Relaxed surfaces of MoZrSc2N4 (Pmmn)

Miller indices refer to the conventional cell with roughly a = 3.1 Å, b = 10.8 Å, c = 5.4 Å. A slab's termination, or an adsorbate's site, needn't be the most stable one. Unless it was free, the lattice is the bulk crystal's, which may come from another functional.

A (001) slab (4 Mo, 16 N, 8 Sc and 4 Zr atoms), relaxed in RPBE:
32
Lattice="3.1111 0 0 0 10.7088 0 0 0 26.7126" pbc="T T F"
Mo 0.778 8.032 7.786
N 2.333 6.705 8.387
N 2.333 9.359 8.387
Sc 0.778 5.413 9.317
Sc 0.778 10.651 9.317
N 2.333 1.222 10.159
N 2.333 4.132 10.159
Zr 2.333 8.032 10.289
Zr 0.778 2.677 10.991
N 0.778 6.649 11.163
N 0.778 9.415 11.163
Sc 2.333 0.028 12.013
Sc 2.333 5.327 12.013
N 0.778 1.347 12.892
N 0.778 4.007 12.892
Mo 0.778 8.032 12.981
Mo 2.333 2.677 13.731
N 2.333 6.702 13.821
N 2.333 9.361 13.821
Sc 0.778 5.382 14.7
Sc 0.778 10.681 14.7
N 2.333 1.294 15.55
N 2.333 4.06 15.55
Zr 2.333 8.032 15.722
Zr 0.778 2.677 16.424
N 0.778 6.577 16.553
N 0.778 9.487 16.553
Sc 2.333 0.058 17.395
Sc 2.333 5.296 17.395
N 0.778 1.35 18.326
N 0.778 4.004 18.326
Mo 2.333 2.677 18.926

A (001) slab with CO added as an adsorbate (1 C, 8 Mo, 32 N, 1 O, 16 Sc and 8 Zr atoms), relaxed in RPBE with the first 48 atoms held:
66
Lattice="6.2221 0 0 0 10.7088 0 0 0 26.7126" pbc="T T F"
Mo 0.778 8.032 6.536
Mo 3.889 8.032 6.536
N 2.333 6.705 7.137
N 5.444 6.705 7.137
N 2.333 9.359 7.137
N 5.444 9.359 7.137
Sc 0.778 5.413 8.067
Sc 3.889 5.413 8.067
Sc 0.778 10.651 8.067
Sc 3.889 10.651 8.067
N 2.333 1.222 8.909
N 5.444 1.222 8.909
N 2.333 4.132 8.909
N 5.444 4.132 8.909
Zr 2.333 8.032 9.039
Zr 5.444 8.032 9.039
Zr 0.778 2.677 9.741
Zr 3.889 2.677 9.741
N 0.778 6.649 9.913
N 3.889 6.649 9.913
N 0.778 9.415 9.913
N 3.889 9.415 9.913
Sc 2.333 0.028 10.763
Sc 5.444 0.028 10.763
Sc 2.333 5.327 10.763
Sc 5.444 5.327 10.763
N 0.778 1.347 11.642
N 3.889 1.347 11.642
N 0.778 4.007 11.642
N 3.889 4.007 11.642
Mo 0.778 8.032 11.731
Mo 3.889 8.032 11.731
Mo 2.333 2.677 12.481
Mo 5.444 2.677 12.481
N 2.333 6.702 12.571
N 5.444 6.702 12.571
N 2.333 9.361 12.571
N 5.444 9.361 12.571
Sc 0.778 5.382 13.45
Sc 3.889 5.382 13.45
Sc 0.778 10.681 13.45
Sc 3.889 10.681 13.45
N 2.333 1.294 14.3
N 5.444 1.294 14.3
N 2.333 4.06 14.3
N 5.444 4.06 14.3
Zr 2.333 8.032 14.472
Zr 5.444 8.032 14.472
Zr 0.771 2.679 15.17
Zr 3.896 2.679 15.17
N 0.788 6.581 15.296
N 3.878 6.581 15.297
N 0.777 9.488 15.302
N 3.889 9.488 15.302
Sc 5.444 0.048 16.145
Sc 2.333 0.06 16.144
Sc 5.444 5.299 16.135
Sc 2.333 5.28 16.155
N 0.714 4.002 17.021
N 3.952 4.001 17.022
N 0.761 1.35 17.074
N 3.905 1.349 17.075
Mo 5.443 2.696 17.682
Mo 2.333 2.641 17.775
C 2.326 3.623 19.508
O 2.319 4.159 20.552
